Relaxed crystal structures

Ag (Im-3m), relaxed in r2SCAN+rVV10:
{"group": "Im-3m", "cell": {"a": 3.244}, "sites": [["Ag", "2a", 0, 0, 0]]}

Ag (R-3m), relaxed in r2SCAN+rVV10:
{"group": "R-3m", "cell": {"a": 2.878, "c": 21.268}, "sites": [["Ag", "3a", 0, 0, 0], ["Ag", "6c", 0, 0, 0.2223]]}

Ag (P63/mmc), relaxed in r2SCAN+rVV10:
{"group": "P6_3/mmc", "cell": {"a": 2.877, "c": 4.732}, "sites": [["Ag", "2c", "1/3", "2/3", 0.25]]}
